Relaxed point defects in Sr6PbO8 (Fm-3m)

Each is one defect in a periodic cell, named by the atoms that it adds and removes. Nearby atoms may have rearranged, and its site needn't be the most stable one. Unless it was free, the lattice is the bulk crystal's, which may come from another functional.

O in place of one Sr atom (O33Pb4Sr23, charge +2), loosely relaxed in r2SCAN:
60
Lattice="0 10.2071 0 -10.2071 0 0 0 0 10.2071" pbc="T T T"
O -7.985 0.004 0.005
Sr -7.788 2.578 0.049
O -7.351 5.106 0.022
Pb -5.106 5.089 0
O -2.86 5.105 0.02
Sr -2.573 7.667 0.006
Sr -2.409 2.58 0.054
O -5.112 5.107 2.242
O -0.003 9.973 2.157
Sr -5.103 2.455 2.449
Sr -7.582 5.047 2.546
Sr -2.645 5.058 2.549
O -7.685 7.593 2.547
Sr -0.002 7.608 2.469
Sr -5.107 7.705 2.522
Sr -7.8 0.045 2.582
Sr -2.416 0.046 2.573
O -7.462 2.548 2.551
O -2.743 2.555 2.553
O -2.526 7.602 2.557
O -0.014 4.679 2.938
O -5.104 10.181 2.899
O -0.028 3.262 3.17
O -10.195 2.983 4.57
O 0 7.411 5.042
O -7.347 0.026 5.107
O -2.852 0.023 5.104
O -5.096 2.246 5.099
Sr -2.622 2.545 5.054
Sr -7.563 2.555 5.054
O -8.097 5.101 5.1
O -2.109 5.095 5.097
Sr -7.628 7.709 5.081
Sr -2.578 7.706 5.095
O -5.103 7.966 5.091
Pb -5.1 10.206 5.095
Pb 0 5.306 5.301
O -5.101 10.192 7.311
O -10.204 5.038 7.406
Sr -10.205 2.473 7.629
O -7.684 2.553 7.597
O -2.519 2.555 7.596
O -7.666 7.635 7.627
Sr -5.106 7.644 7.642
O -2.546 7.637 7.641
Sr -7.631 0 7.669
Sr -2.572 0.003 7.664
Sr -5.1 2.523 7.695
Sr -7.627 5.089 7.708
Sr -2.575 5.091 7.704
Sr -0.003 7.696 7.698
O -10.206 10.169 7.931
O -5.101 5.09 7.968
O -10.204 2.159 9.981
O -2.222 0.004 10.205
O -5.099 2.891 10.173
O -5.104 7.31 10.189
Sr -7.635 7.67 10.201
O -0.001 7.929 10.168
Pb 0 10.191 10.192

O in place of one Sr atom (O33Pb4Sr23, charge -2), loosely relaxed in r2SCAN:
60
Lattice="0 10.2071 0 -10.2071 0 0 0 0 10.2071" pbc="T T T"
Pb -5.085 5.075 0.026
O -2.811 5.089 0.001
Sr -7.634 7.65 0.019
Sr -2.533 7.652 0.019
Sr -7.772 2.561 0.067
Sr -2.38 2.558 0.089
O -10.172 10.007 2.147
O -5.102 5.112 2.226
O -7.573 2.541 2.549
Sr -7.777 5.025 2.533
Sr -2.383 5.002 2.53
Sr -5.082 7.645 2.549
Sr -7.778 0.06 2.57
Sr -2.389 0.074 2.566
Sr -5.246 2.544 2.552
O -2.999 2.543 2.554
O -1.516 2.529 2.552
Sr -10.185 7.644 2.55
O -7.63 7.646 2.553
O -2.527 7.639 2.555
O -5.105 10.18 2.884
O -10.171 5.286 2.959
Sr -7.774 2.522 5.033
Sr -2.381 2.522 5.018
Pb -5.085 0.013 5.085
O -5.102 2.218 5.121
Pb -10.179 5.101 5.111
O -7.909 5.104 5.117
O -2.247 5.092 5.101
O -10.186 7.371 5.142
Sr -7.628 7.639 5.09
Sr -2.529 7.636 5.091
O -5.074 7.966 5.112
O -7.352 10.188 5.111
O -2.811 10.197 5.102
O -10.17 2.947 5.294
O -5.077 10.191 7.337
O -10.186 5.135 7.381
Sr -2.529 5.081 7.646
Sr -7.631 0.007 7.659
Sr -2.53 0.01 7.661
Sr -10.19 2.544 7.655
O -7.634 2.543 7.654
Sr -5.089 2.546 7.654
O -2.534 2.545 7.657
Sr -7.63 5.078 7.65
Sr -10.191 7.645 7.654
O -7.624 7.646 7.658
Sr -5.089 7.649 7.651
O -2.55 7.649 7.656
O -10.187 10.157 7.932
O -5.076 5.107 7.98
O -10.167 2.139 10.016
O -5.1 2.87 10.189
O -7.351 5.103 10.197
O -5.08 7.33 10.193
O -10.189 7.922 10.165
Pb -10.179 10.193 10.203
O -7.908 10.186 10.195
O -2.246 10.195 10.203

O in place of one Sr atom (O33Pb4Sr23, charge -4), loosely relaxed in r2SCAN:
60
Lattice="0 10.2071 0 -10.2071 0 0 0 0 10.2071" pbc="T T T"
Sr -7.732 2.548 0.072
Sr -2.484 2.555 0.064
O -0.065 9.882 1.828
O -5.11 5.166 2.199
O -7.514 2.584 2.517
O -2.688 2.58 2.511
Sr -0.011 7.603 2.462
O -7.684 7.682 2.529
O -2.545 7.661 2.528
Sr -5.113 7.786 2.486
Sr -5.105 2.504 2.602
Sr -7.739 5.027 2.553
Sr -2.483 5.027 2.552
Sr -2.199 0.147 2.675
Sr -8.182 0.192 2.741
O -4.957 0.01 2.845
O -0.009 5.261 2.885
O -9.997 0.819 4.3
Sr -8.154 2.374 4.92
Sr -2.144 2.395 4.929
Pb -5.053 0.054 5.041
Sr -7.62 7.71 5.037
Sr -2.594 7.683 5.047
O -4.967 2.248 5.087
O -7.948 5.215 5.078
O -2.291 5.198 5.08
Pb -0.01 5.309 5.089
O -0.007 7.472 5.073
O -5.098 7.942 5.071
O -7.215 10.193 5.114
O -2.865 10.164 5.138
O -0.04 3.284 5.43
O -5.098 0.025 7.358
Sr -5.107 2.612 7.518
O 0.001 5.27 7.457
Sr -7.621 0.055 7.6
Sr -2.594 0.051 7.623
O -7.68 2.562 7.628
O -2.536 2.567 7.637
Sr -7.672 5.096 7.586
Sr -2.532 5.096 7.594
O -7.649 7.696 7.607
Sr -5.119 7.691 7.615
O -2.581 7.683 7.623
Sr -0.014 7.703 7.61
Sr -0.007 2.642 7.708
O -0.009 0.032 7.843
O -5.106 5.153 7.934
Pb -0.014 0.006 10.006
O 0.001 7.848 10.046
O -7.954 0.023 10.1
O -2.299 0.019 10.107
O -0.008 2.211 10.052
O -5.11 2.898 10.143
O -7.358 5.139 10.169
Pb -5.113 5.106 10.198
O -2.865 5.133 10.174
O -5.106 7.373 10.153
Sr -7.672 7.726 10.204
Sr -2.532 7.705 10.206

O in place of one Sr atom (O33Pb4Sr23, charge +1, atomic moments summing to 0.9 μB), loosely relaxed in r2SCAN:
60
Lattice="0 10.2071 0 -10.2071 0 0 0 0 10.2071" pbc="T T T"
O -7.363 5.106 0.02
Pb -5.107 5.091 0.003
O -2.848 5.107 0.022
Sr -7.639 7.67 0.001
Sr -2.566 7.671 0.004
Sr -7.8 2.572 0.059
Sr -2.404 2.573 0.056
O -0.003 9.966 2.17
O -5.104 5.103 2.253
Sr -5.101 2.448 2.444
Sr -10.206 7.632 2.446
Sr -7.562 5.052 2.533
Sr -2.65 5.058 2.537
Sr -5.106 7.699 2.527
Sr -7.807 0.058 2.569
Sr -2.407 0.055 2.567
O -7.45 2.558 2.557
O -2.75 2.562 2.556
O -7.684 7.598 2.555
O -2.522 7.6 2.558
O -5.103 10.171 2.889
O -0.007 4.681 2.953
O -0.026 3.256 3.191
O -10.202 2.985 4.606
O 0.001 7.415 5.03
O -7.364 0.026 5.102
O -2.843 0.023 5.103
O -5.101 2.25 5.096
Sr -7.555 2.542 5.051
Sr -2.646 2.538 5.051
O -8.082 5.104 5.1
O -2.126 5.1 5.101
Sr -7.617 7.716 5.092
Sr -2.586 7.714 5.097
O -5.102 7.952 5.094
Pb -5.104 10.203 5.092
Pb -0.001 5.302 5.292
O -5.102 10.199 7.319
O -10.206 5.031 7.405
Sr -10.205 2.452 7.648
O -7.685 2.555 7.594
O -2.519 2.555 7.594
O -7.665 7.634 7.635
O -2.546 7.633 7.64
Sr -5.107 7.65 7.639
Sr -5.103 2.534 7.693
Sr -7.619 5.09 7.713
Sr -2.585 5.09 7.711
Sr -0.002 7.705 7.7
Sr -7.637 10.204 7.665
Sr -2.566 10.204 7.666
O 0.001 10.16 7.905
O -5.102 5.1 7.959
O 0.001 2.171 9.973
O -7.97 -0.001 10.203
O -2.237 0 10.202
O -5.101 2.886 10.167
O -5.102 7.324 10.192
O 0 7.904 10.156
Pb 0 10.188 10.189

O in place of one Sr atom (O33Pb4Sr23, charge -1, atomic moments summing to 0.9 μB), loosely relaxed in r2SCAN:
60
Lattice="0 10.2071 0 -10.2071 0 0 0 0 10.2071" pbc="T T T"
O -2.245 0.002 0.009
Sr -2.405 2.576 0.01
O -7.346 5.097 0
Pb -5.09 5.078 0.014
O -2.818 5.096 0.003
Sr -7.638 7.65 0.015
Sr -2.546 7.652 0.002
O -7.947 10.192 0.001
Sr -7.752 2.56 0.072
O -5.073 5.101 2.233
O 0 10.013 2.175
O -1.422 2.546 2.547
Sr -7.76 5.015 2.533
Sr -2.439 5.102 2.526
Sr -10.171 7.643 2.549
Sr -7.761 0.065 2.571
O -7.507 2.54 2.551
Sr -5.192 2.539 2.551
O -2.852 2.543 2.553
O -7.64 7.642 2.553
Sr -5.108 7.644 2.552
O -2.536 7.646 2.554
Sr -2.435 10.19 2.576
O -0.004 5.269 2.928
O -5.073 10.188 2.87
Sr -7.754 2.524 5.031
Pb -5.087 0.006 5.089
O -5.066 2.222 5.111
Sr -2.403 2.511 5.096
Pb -10.196 5.105 5.128
O -7.948 5.099 5.103
O -2.245 5.085 5.092
O -10.2 7.357 5.13
Sr -7.639 7.642 5.089
Sr -2.546 7.643 5.105
O -5.086 7.964 5.109
O -7.344 10.194 5.104
O -2.816 10.198 5.1
O -10.183 2.934 5.291
O -5.084 10.193 7.334
O -10.198 5.134 7.385
Sr -2.541 5.09 7.649
Sr -7.638 0.005 7.659
Sr -10.172 2.546 7.658
O -7.637 2.54 7.655
Sr -5.105 2.545 7.655
O -2.533 2.541 7.657
Sr -7.636 5.077 7.654
Sr -10.186 7.649 7.654
O -7.63 7.645 7.656
Sr -5.094 7.648 7.656
O -2.548 7.645 7.657
Sr -2.542 10.201 7.659
O -10.198 10.164 7.928
O -5.083 5.104 7.977
O -10.184 2.149 10.026
O -5.065 2.862 10.2
O -5.086 7.328 10.202
O -10.2 7.931 10.176
Pb -10.195 10.184 10.185

O in place of one Sr atom (O33Pb4Sr23, charge -3, atomic moments summing to 0.9 μB), loosely relaxed in r2SCAN:
60
Lattice="0 10.2071 0 -10.2071 0 0 0 0 10.2071" pbc="T T T"
Sr -7.727 2.564 0.065
Sr -2.476 2.565 0.058
O -0.016 9.888 1.966
O -5.103 5.17 2.191
O -7.496 2.598 2.505
O -2.717 2.595 2.499
Sr -7.732 5.037 2.529
Sr -2.476 5.038 2.536
Sr -0.003 7.577 2.464
O -7.665 7.673 2.523
O -2.551 7.67 2.516
Sr -5.108 7.755 2.493
Sr -7.996 0.178 2.649
Sr -2.255 0.161 2.635
Sr -5.108 2.535 2.563
O -5.08 0.012 2.857
O 0 5.217 2.921
O -10.192 1.082 4.077
Sr -2.218 2.45 4.924
Sr -7.963 2.462 4.942
Sr -7.632 7.677 5.042
Sr -2.574 7.675 5.036
Pb -5.102 0.046 5.051
O -5.103 2.242 5.084
Pb -10.205 5.22 5.1
O -7.939 5.155 5.085
O -2.262 5.151 5.087
O 0 7.434 5.074
O -5.103 7.963 5.077
O -7.308 10.187 5.115
O -2.892 10.185 5.121
O -10.199 3.148 5.418
O -5.103 0.015 7.34
O -0.001 5.242 7.407
Sr -5.102 2.598 7.548
Sr -7.633 0.06 7.625
Sr -2.573 0.061 7.629
O -7.662 2.581 7.638
O -2.543 2.581 7.631
Sr -7.659 5.117 7.606
Sr -2.55 5.115 7.604
O -7.64 7.695 7.619
Sr -5.103 7.677 7.618
O -2.566 7.692 7.612
Sr 0.001 7.706 7.599
Sr 0 2.623 7.725
O 0 0.021 7.88
O -5.105 5.144 7.934
Pb -0.003 0.002 10.096
O -10.206 2.182 10.091
O -5.103 2.904 10.133
O -0.001 7.902 10.065
O -7.948 0.012 10.155
O -2.268 0.01 10.152
O -7.364 5.136 10.164
Pb -5.107 5.108 10.198
O -2.847 5.133 10.169
O -5.104 7.372 10.153
Sr -7.658 7.7 10.199
Sr -2.55 7.693 10.189

O in place of one Pb atom (O33Pb3Sr24, charge +2, atomic moments summing to 1.5 μB), loosely relaxed in r2SCAN:
60
Lattice="0 10.2071 0 -10.2071 0 0 0 0 10.2071" pbc="T T T"
Sr -7.666 2.546 0.005
Sr -2.536 2.619 0.005
O -5.089 2.836 -0.001
Pb -5.155 5.055 0
O -2.867 5.062 0.002
O -5.148 7.342 0.001
Sr -2.732 7.478 0.002
Sr -7.593 7.674 0.004
O -0.226 8.349 0
O -1.861 9.984 -0.001
O -5.109 5.101 2.213
Sr -7.632 0.013 2.549
O -2.557 2.509 2.531
Sr -10.198 2.578 2.547
Sr -7.668 5.088 2.55
O -7.706 7.653 2.531
O -2.557 7.658 2.514
O -7.66 2.55 2.559
Sr -5.122 2.541 2.551
Sr -2.576 5.071 2.576
Sr -5.145 7.634 2.577
O -10.203 0.008 2.707
Sr -0.014 7.639 2.673
Sr -2.572 10.202 2.673
O -0.027 5.126 2.867
O -5.084 10.183 2.866
O -5.095 2.215 5.102
Sr -7.673 2.539 5.107
Sr -2.549 2.548 5.109
O -0.016 2.869 5.101
O -7.996 5.116 5.101
O -2.254 5.087 5.103
Pb -0.009 5.075 5.106
O -0.043 7.34 5.102
Sr -2.615 7.597 5.104
Sr -7.663 7.662 5.108
O -5.124 7.959 5.104
O -7.339 10.195 5.101
Pb -5.133 10.203 5.105
O -2.869 10.168 5.102
O -0.027 5.131 7.342
O -5.081 10.184 7.341
O -10.199 0.014 7.495
Sr -0.011 7.647 7.531
Sr -2.565 10.202 7.531
Sr -2.573 5.069 7.632
Sr -5.145 7.637 7.633
Sr -7.633 0.013 7.653
Sr -5.121 2.539 7.653
O -2.557 2.509 7.685
Sr -10.198 2.58 7.653
O -7.659 2.551 7.657
Sr -7.671 5.09 7.652
O -7.705 7.654 7.684
O -2.555 7.658 7.697
O -5.109 5.101 7.993
O -7.661 0.009 10.205
O -10.203 2.548 10.205
O -7.375 5.122 10.205
O -0.491 9.721 10.198

O in place of one Pb atom (O33Pb3Sr24, charge -2, atomic moments summing to 1.7 μB), loosely relaxed in r2SCAN:
60
Lattice="0 10.2071 0 -10.2071 0 0 0 0 10.2071" pbc="T T T"
O -0.028 10.198 1.767
O -5.104 5.103 2.234
Sr -2.561 0.002 2.488
Sr -10.205 2.533 2.464
O -7.661 2.542 2.509
Sr -5.103 2.548 2.502
O -2.545 2.545 2.515
Sr -7.668 5.099 2.497
Sr -2.539 5.104 2.506
O -7.667 7.66 2.514
Sr -5.109 7.659 2.497
O -2.55 7.664 2.517
Sr -0.004 7.671 2.461
Sr -7.646 10.205 2.476
O -5.104 -0.001 2.835
O 0 5.101 2.814
O -10.178 0.011 3.219
O -10.205 2.901 5.044
Pb -0.006 5.1 5.045
O -0.004 7.3 5.044
O -7.306 0.004 5.052
O -5.102 2.261 5.056
Sr -7.676 2.534 5.062
Sr -2.529 2.534 5.066
O -7.944 5.106 5.053
O -2.272 5.101 5.059
Sr -7.683 7.682 5.069
Sr -2.535 7.669 5.07
O -5.107 7.942 5.053
Pb -5.107 10.204 5.072
O -2.904 10.206 5.06
O 0 5.103 7.25
O -5.101 0.004 7.277
O -10.204 0.001 7.499
Sr -7.741 0.005 7.634
Sr -5.102 2.531 7.629
O -2.555 2.541 7.616
Sr 0 2.472 7.632
O -7.65 2.562 7.606
Sr -7.686 5.112 7.63
Sr -2.519 5.089 7.639
O -2.566 7.638 7.612
O -7.657 7.66 7.616
Sr -5.112 7.685 7.627
Sr -0.008 7.734 7.64
Sr -2.464 10.191 7.648
O -5.103 5.107 7.908
O -10.2 2.681 10.148
O -0.009 7.519 10.147
O -7.547 0.014 10.18
Sr -7.692 2.532 10.155
Sr -2.511 2.515 10.165
O -5.102 2.889 10.171
O -7.312 5.107 10.169
Pb -5.103 5.102 10.168
O -2.894 5.101 10.178
O -5.106 7.314 10.168
Sr -7.708 7.686 10.164
Sr -2.505 7.689 10.158
O -2.671 10.202 10.195

O in place of one Pb atom (O33Pb3Sr24, charge -4), relaxed in r2SCAN:
60
Lattice="0 10.2071 0 -10.2071 0 0 0 0 10.2071" pbc="T T T"
O -0.014 10.201 1.821
O -5.105 5.1 2.235
Sr -7.72 0.004 2.42
Sr -2.487 0 2.424
Sr -0.004 2.487 2.421
Sr -0.004 7.719 2.423
Sr -5.109 2.516 2.464
O -7.66 2.557 2.521
O -2.557 2.551 2.519
Sr -7.686 5.108 2.463
Sr -2.522 5.103 2.468
O -7.66 7.658 2.521
Sr -5.109 7.683 2.462
O -2.556 7.656 2.522
O -0.001 5.105 2.847
O -5.105 10.203 2.845
O -10.188 0.011 3.336
O -7.929 5.098 5.049
Pb -5.103 -0.001 5.062
O -2.913 0 5.053
O -5.105 2.279 5.051
Sr -7.699 2.504 5.066
Sr -2.513 2.512 5.063
O -0.001 2.914 5.055
O -2.283 5.104 5.055
Pb -0.003 5.104 5.063
O -0.002 7.294 5.053
Sr -7.695 7.69 5.065
Sr -2.514 7.696 5.065
O -5.105 7.926 5.051
O -7.293 10.202 5.056
O -5.105 0 7.26
O -0.001 5.103 7.26
O 0 -0.001 7.472
O -7.649 2.563 7.602
O -2.564 2.559 7.6
O -7.648 7.648 7.601
O -2.564 7.644 7.601
Sr -7.736 0.002 7.7
Sr -5.107 2.512 7.653
Sr -0.003 2.472 7.7
Sr -7.695 5.106 7.651
Sr -2.512 5.101 7.657
Sr -5.107 7.696 7.652
Sr -0.003 7.732 7.697
Sr -2.474 10.205 7.696
O -5.104 5.104 7.87
O -7.472 10.205 10.15
O -2.75 0.001 10.15
Sr -7.747 2.457 10.165
Sr -2.456 2.458 10.163
O -10.204 2.734 10.151
O -5.102 2.906 10.163
O -7.301 5.102 10.161
Pb -5.104 5.104 10.152
O -2.907 5.105 10.166
O -5.102 7.302 10.161
O -10.204 7.468 10.151
Sr -7.749 7.745 10.165
Sr -2.453 7.751 10.165

O in place of one Pb atom (O33Pb3Sr24, charge -6), loosely relaxed in r2SCAN:
60
Lattice="0 10.2071 0 -10.2071 0 0 0 0 10.2071" pbc="T T T"
O -1.242 1.066 0.005
O -7.278 5.078 0.004
Pb -5.13 5.088 0.007
O -2.905 5.147 0.003
O -5.189 7.213 0.018
O -10.14 7.517 0.001
Sr -7.738 7.729 0.007
O -7.526 10.16 0.002
Sr -2.386 0.024 1.936
Sr -0.047 2.325 2.008
O -5.091 5.078 2.286
Sr -7.769 5.022 2.431
Sr -4.988 7.818 2.371
O -2.584 2.593 2.526
Sr -10.159 7.732 2.514
Sr -7.725 10.173 2.496
O -7.623 2.493 2.559
Sr -5.091 2.537 2.628
O -7.588 7.606 2.569
O -2.474 7.613 2.563
Sr -2.549 5.104 2.661
O -10.143 10.137 2.697
O -5.086 0.038 2.903
O -0.023 5.076 2.914
O -5.093 2.283 5.087
Sr -2.345 2.341 5.084
Sr -7.811 2.44 5.1
O -7.91 5.027 5.101
Pb -10.186 5.059 5.109
O -2.272 5.103 5.095
O -10.126 7.276 5.096
Sr -7.518 7.554 5.118
Sr -2.443 7.845 5.102
O -5.016 7.937 5.105
O -7.276 10.139 5.093
Pb -5.058 10.197 5.107
O -2.89 0.005 5.16
O -10.196 2.882 5.19
O -5.127 0.052 7.304
O -0.031 5.121 7.3
Sr -5.088 2.542 7.547
Sr -2.565 5.116 7.523
O -10.141 10.149 7.483
O -7.606 2.504 7.631
O -2.468 7.612 7.636
O -2.582 2.605 7.65
O -7.584 7.614 7.659
Sr -10.153 7.737 7.689
Sr -7.731 10.179 7.709
Sr -7.778 5.03 7.785
O -5.096 5.085 7.939
Sr -4.974 7.863 7.888
Sr -0.028 2.372 8.083
Sr -2.363 0.039 8.215
Sr -7.516 2.412 10.196
Sr -2.673 2.788 10.179
O -5.093 2.868 10.198
O -9.673 3.312 10.163
Sr -2.345 7.46 10.204
O -3.476 9.476 10.163

O in place of one Pb atom (O33Pb3Sr24, charge +1, atomic moments summing to 2.5 μB), loosely relaxed in r2SCAN:
60
Lattice="0 10.2071 0 -10.2071 0 0 0 0 10.2071" pbc="T T T"
O -7.589 0.01 0.005
Sr -7.661 2.548 0.007
O -10.2 2.621 0.006
Sr -2.529 2.588 0.004
O -5.088 2.842 0.003
O -7.371 5.121 0.002
Pb -5.143 5.069 0.004
O -2.869 5.055 0.002
O -5.156 7.343 0
Sr -7.623 7.68 0.003
O -5.113 5.098 2.22
O -2.556 2.504 2.531
O -2.577 7.634 2.53
O -7.707 7.655 2.53
Sr -7.646 0.016 2.555
Sr -5.117 2.536 2.555
Sr -10.196 2.565 2.556
O -7.655 2.557 2.562
Sr -7.676 5.096 2.555
Sr -2.567 5.068 2.574
Sr -5.143 7.643 2.573
Sr -0.027 7.68 2.624
Sr -2.531 10.183 2.624
O -10.19 0.021 2.696
O -0.022 5.135 2.862
O -5.075 10.189 2.864
O -5.091 2.227 5.105
Sr -7.663 2.544 5.108
Sr -2.54 2.526 5.108
O -0.006 2.894 5.106
O -7.983 5.117 5.106
O -2.266 5.078 5.103
Pb -0.012 5.105 5.102
O -0.042 7.342 5.102
Sr -2.602 7.61 5.103
Sr -7.686 7.668 5.108
O -5.134 7.945 5.103
O -7.32 10.203 5.104
Pb -5.109 10.198 5.105
O -2.871 10.17 5.102
O -0.024 5.132 7.341
O -5.078 10.187 7.343
O -10.2 0.01 7.511
Sr -2.568 5.072 7.635
Sr -5.141 7.642 7.635
Sr -0.028 7.682 7.585
Sr -2.529 10.185 7.585
Sr -7.652 0.014 7.654
Sr -5.118 2.532 7.656
O -2.557 2.508 7.683
Sr -10.199 2.557 7.655
O -7.658 2.554 7.655
Sr -7.679 5.096 7.656
O -2.577 7.635 7.674
O -7.705 7.656 7.683
O -5.115 5.095 7.995
O -0.523 9.688 10.138
Sr -2.709 7.503 10.205
O -0.256 8.261 10.197
O -1.949 9.955 10.196

O in place of one Pb atom (O33Pb3Sr24, charge -1, atomic moments summing to 2.5 μB), loosely relaxed in r2SCAN:
60
Lattice="0 10.2071 0 -10.2071 0 0 0 0 10.2071" pbc="T T T"
O -0.006 0.008 1.603
O -5.105 5.103 2.227
Sr -7.632 -0.001 2.501
O -7.669 2.542 2.513
O -2.546 2.541 2.519
Sr -5.108 2.552 2.52
Sr -0.005 2.573 2.507
Sr -7.656 5.105 2.518
Sr -2.549 5.103 2.519
Sr -0.004 7.635 2.487
O -7.667 7.666 2.516
Sr -5.106 7.657 2.515
O -2.547 7.662 2.521
Sr -2.571 10.204 2.491
O -5.103 0.002 2.83
O -10.206 5.102 2.83
O -10.193 0.012 3.032
O -7.314 0.001 5.047
O -10.206 2.896 5.049
O -2.896 0.002 5.051
O -5.103 2.257 5.061
Sr -7.664 2.54 5.072
Sr -2.541 2.543 5.076
O -7.95 5.103 5.062
O -2.26 5.104 5.064
Pb -0.003 5.106 5.072
O 0 7.314 5.052
Sr -7.667 7.668 5.072
Sr -2.539 7.668 5.075
O -5.103 7.95 5.063
Pb -5.106 10.206 5.074
O -5.102 0.003 7.282
O -10.206 5.105 7.28
O -10.196 0.014 7.484
Sr -2.461 -0.001 7.616
Sr -5.105 2.528 7.625
Sr -0.002 2.464 7.598
O -7.654 2.552 7.625
O -2.556 2.554 7.626
Sr -7.68 5.102 7.626
Sr -2.524 5.104 7.634
O -7.656 7.65 7.623
Sr -5.106 7.685 7.633
O -2.555 7.654 7.624
Sr -0.002 7.747 7.622
Sr -7.744 10.203 7.599
O -5.104 5.104 7.921
Sr -7.656 2.547 10.164
Sr -2.559 2.532 10.168
O -0.005 2.668 10.184
O -5.109 2.881 10.179
O -7.326 5.097 10.178
Pb -5.107 5.103 10.168
O -2.89 5.097 10.182
O -5.109 7.319 10.18
O -0.005 7.516 10.188
Sr -7.678 7.649 10.165
Sr -2.536 7.666 10.169
O -7.534 10.203 10.179
O -2.683 10.203 10.188

O in place of one Pb atom (O33Pb3Sr24, charge -3, atomic moments summing to 0.8 μB), loosely relaxed in r2SCAN:
60
Lattice="0 10.2071 0 -10.2071 0 0 0 0 10.2071" pbc="T T T"
O -0.03 10.202 1.794
O -5.111 5.104 2.231
Sr -7.674 0.004 2.443
Sr -10.199 2.512 2.435
Sr -0.006 7.693 2.446
Sr -5.1 2.54 2.483
O -2.545 2.548 2.519
O -7.652 2.551 2.511
Sr -7.686 5.102 2.48
Sr -2.536 5.103 2.482
O -7.661 7.66 2.51
Sr -5.106 7.667 2.486
O -2.555 7.656 2.521
Sr -2.537 10.204 2.457
O -5.104 0 2.84
O -0.007 5.102 2.839
O -10.176 0.005 3.271
O -0.005 2.908 5.048
O -0.003 7.294 5.047
O -7.296 0 5.052
Pb -5.103 0.001 5.07
O -5.107 2.272 5.055
Sr -7.698 2.514 5.062
Sr -2.522 2.518 5.069
O -7.933 5.103 5.053
O -2.277 5.099 5.055
Pb -0.002 5.101 5.064
Sr -7.693 7.692 5.062
Sr -2.521 7.68 5.068
O -5.105 7.936 5.057
O -2.908 10.203 5.055
O 0 5.098 7.263
O -5.1 10.202 7.27
O -10.201 10.199 7.473
Sr -5.103 2.513 7.647
O -7.645 2.565 7.603
O -2.559 2.562 7.611
Sr -7.691 5.109 7.644
Sr -2.515 5.108 7.647
O -7.649 7.653 7.603
Sr -5.107 7.682 7.648
O -2.564 7.652 7.608
Sr -7.741 0.006 7.668
Sr -2.462 0.004 7.663
Sr -10.205 2.464 7.675
Sr -0.003 7.729 7.662
O -5.102 5.098 7.881
O -7.48 0.012 10.166
Sr -7.733 2.497 10.157
Sr -2.472 2.489 10.165
O -10.205 2.738 10.156
O -5.102 2.899 10.168
O -7.306 5.108 10.167
Pb -5.105 5.103 10.152
O -2.903 5.098 10.169
O -5.109 7.306 10.171
O -0.011 7.479 10.154
Sr -7.731 7.723 10.156
Sr -2.487 7.708 10.163
O -2.725 10.199 10.174

O in place of one Pb atom (O33Pb3Sr24, charge -5, atomic moments summing to 0.9 μB), loosely relaxed in r2SCAN:
60
Lattice="0 10.2071 0 -10.2071 0 0 0 0 10.2071" pbc="T T T"
Sr -2.478 10.201 2.235
O -5.07 5.1 2.279
Sr -10.189 2.428 2.435
Sr -5.016 7.808 2.372
Sr -5.067 2.528 2.533
Sr -7.66 5.101 2.499
Sr -10.154 7.764 2.494
Sr -7.702 10.205 2.477
O -7.615 2.553 2.562
O -2.534 2.582 2.552
Sr -2.516 5.12 2.599
O -7.58 7.648 2.556
O -2.485 7.631 2.566
O -10.149 10.198 2.747
O -5.083 0.043 2.916
O -10.176 5.098 2.912
Pb -5.054 0.009 5.101
O -2.873 0.013 5.102
O -5.056 2.305 5.102
Sr -2.426 2.427 5.096
Sr -7.661 2.508 5.1
O -10.156 2.899 5.103
Pb -10.159 5.101 5.102
O -7.873 5.088 5.101
O -2.238 5.108 5.1
O -10.125 7.299 5.101
Sr -7.561 7.661 5.099
Sr -2.446 7.787 5.097
O -5.026 7.951 5.103
O -7.259 10.201 5.1
O -5.085 0.041 7.286
O -10.178 5.098 7.291
O -10.151 10.195 7.447
O -7.615 2.555 7.637
O -2.534 2.583 7.643
Sr -2.518 5.122 7.601
O -7.578 7.649 7.642
O -2.484 7.633 7.632
Sr -7.704 -0.001 7.723
Sr -5.067 2.524 7.672
Sr -7.662 5.103 7.704
Sr -10.153 7.761 7.706
Sr -10.189 2.424 7.77
Sr -5.015 7.803 7.827
O -5.071 5.097 7.917
Sr -2.48 10.202 7.968
O -1.743 0.377 10.204
Sr -7.678 2.465 10.203
Sr -2.337 2.682 10.201
O -10.073 2.869 10.205
O -5.029 2.888 10.205
O -7.289 5.038 10.204
Pb -5.089 5.061 10.202
O -2.866 5.147 10.204
O -5.171 7.18 10.204
O -10.101 7.477 10.204
Sr -2.334 7.594 10.202
Sr -7.707 7.729 10.202
O -3.716 9.538 10.205
O -7.529 10.19 10.203
